Relaxed structures: R-3c IrF3(01-12) on R-3c Ga2O3(01-12)

1 cell of IrF3(01-12) on 1 of Ga2O3(01-12), with [2-1-10] along [2-1-10]; the film is strained by +2.0% and −0.4% in the plane and −0.2% along its normal. The learned potential PET-MAD placed the film on the substrate, for up to three pairs of terminations. DFT then relaxed up to 6 Å on each side of the interface, with the rest of the substrate held and the rest of the film rigid, and the same atoms of each slab alone.

The interface (36 F, 20 Ga, 12 Ir and 30 O atoms), relaxed in r2SCAN+rVV10:
98
Lattice="4.9855 0 0 0 5.3197 0 0 0 53.76" pbc="T T F"
O 1.763 0.865 7.283
O 0.734 3.525 7.283
Ga 2.32 2.64 7.708
Ga 0.178 5.299 7.707
O 4.029 1.434 8.272
O 3.454 4.095 8.271
Ga 2.539 0.275 9.084
Ga 4.943 2.933 9.083
O 1.713 2.186 9.515
O 0.785 4.846 9.514
O 3.261 0.429 10.868
O 4.22 3.087 10.868
Ga 2.491 2.326 11.24
Ga 0.003 4.985 11.238
O 0.98 1.133 11.997
O 1.513 3.793 11.997
Ga 0 2.605 12.761
Ga 2.493 5.265 12.761
O 3.249 1.842 13.098
O 4.229 4.502 13.098
O 1.736 0.101 14.526
O 0.756 2.76 14.526
Ga 2.493 1.997 14.863
Ga 0 4.657 14.863
O 4.005 0.809 15.628
O 3.473 3.469 15.628
Ga 0 2.281 16.392
Ga 2.493 4.941 16.392
O 1.736 1.518 16.729
O 0.756 4.178 16.729
O 4.229 2.437 18.157
O 3.249 5.097 18.157
Ga 2.493 1.674 18.494
Ga 0 4.333 18.494
O 1.507 3.138 19.24
O 0.986 0.479 19.274
Ga 0.028 1.954 20.042
Ga 2.478 4.609 20.023
O 4.212 3.842 20.321
O 3.269 1.205 20.384
O 0.835 2.192 21.8
O 1.751 4.666 21.768
Ga 4.956 4.068 22.031
Ga 2.643 1.391 22.193
O 4.136 0.206 22.831
O 3.611 2.915 23.018
Ga 0.242 1.688 23.637
Ga 2.424 4.335 23.655
O 1.885 0.796 23.826
O 0.961 3.371 24.469
F 4.588 0.926 25.193
F 2.851 4.304 26.023
F 1.967 1.587 26.224
Ir 1.146 3.345 26.583
Ir 3.629 0.701 26.857
F 0.328 5.05 27.313
F 4.472 2.451 27.352
F 1.784 3.182 28.522
F 2.599 0.472 28.558
F 0.114 1.202 29.712
F 4.26 3.866 29.71
Ir 0.939 2.929 30.332
Ir 3.438 0.264 30.353
F 2.613 1.989 30.967
F 1.771 4.648 30.97
F 4.313 0.057 32.137
F 0.065 2.7 32.135
F 1.766 0.767 33.302
F 2.6 3.434 33.296
Ir 0.941 2.492 33.931
Ir 3.436 5.152 33.93
F 4.263 1.556 34.558
F 0.12 4.217 34.555
F 1.82 2.285 35.725
F 2.558 4.928 35.722
F 0.107 0.343 36.883
F 4.259 2.995 36.89
Ir 0.943 2.061 37.518
Ir 3.434 4.72 37.518
F 2.613 1.125 38.142
F 1.771 3.784 38.145
F 0.065 1.836 39.31
F 4.313 4.513 39.312
F 2.6 2.571 40.471
F 1.766 5.223 40.477
Ir 0.94 1.621 41.108
Ir 3.439 4.281 41.113
F 4.267 0.681 41.743
F 0.114 3.338 41.743
F 1.77 1.393 42.913
F 2.55 4.036 42.913
F 4.159 2.058 44.106
F 0.025 4.713 44.104
Ir 0.837 1.119 44.72
Ir 3.317 3.793 44.721
F 2.47 0.173 45.382
F 1.674 2.829 45.4
F 4.974 0.808 46.405

The strained slab of R-3c IrF3(01-12) alone (36 F and 12 Ir atoms), relaxed in r2SCAN+rVV10:
48
Lattice="4.9855 0 0 0 5.3197 0 0 0 34.56" pbc="T T F"
F 4.493 0.998 6.637
F 2.014 1.66 7.629
F 2.758 4.309 7.63
Ir 3.62 0.678 8.31
Ir 1.136 3.328 8.302
F 4.457 2.383 8.948
F 0.268 5.026 8.963
F 2.65 0.408 10.112
F 1.897 3.097 10.122
F 0.182 1.131 11.283
F 4.323 3.786 11.286
Ir 3.499 0.193 11.901
Ir 1.004 2.855 11.9
F 2.678 1.914 12.527
F 1.836 4.573 12.53
F 0.13 2.625 13.695
F 4.378 5.302 13.697
F 1.831 0.693 14.862
F 2.665 3.36 14.856
Ir 1.006 2.417 15.491
Ir 3.501 5.078 15.49
F 4.328 1.481 16.118
F 0.185 4.142 16.115
F 1.885 2.21 17.285
F 2.623 4.853 17.282
F 0.172 0.268 18.443
F 4.324 2.921 18.45
Ir 1.008 1.986 19.078
Ir 3.499 4.645 19.078
F 2.678 1.05 19.702
F 1.836 3.709 19.705
F 0.13 1.761 20.87
F 4.378 4.438 20.872
F 2.665 2.496 22.031
F 1.831 5.149 22.037
Ir 1.005 1.547 22.668
Ir 3.505 4.206 22.673
F 4.332 0.607 23.303
F 0.179 3.263 23.303
F 1.835 1.318 24.473
F 2.615 3.961 24.473
F 4.224 1.984 25.666
F 0.091 4.638 25.664
Ir 0.902 1.044 26.28
Ir 3.382 3.718 26.281
F 2.535 0.098 26.942
F 1.739 2.754 26.96
F 0.054 0.734 27.965
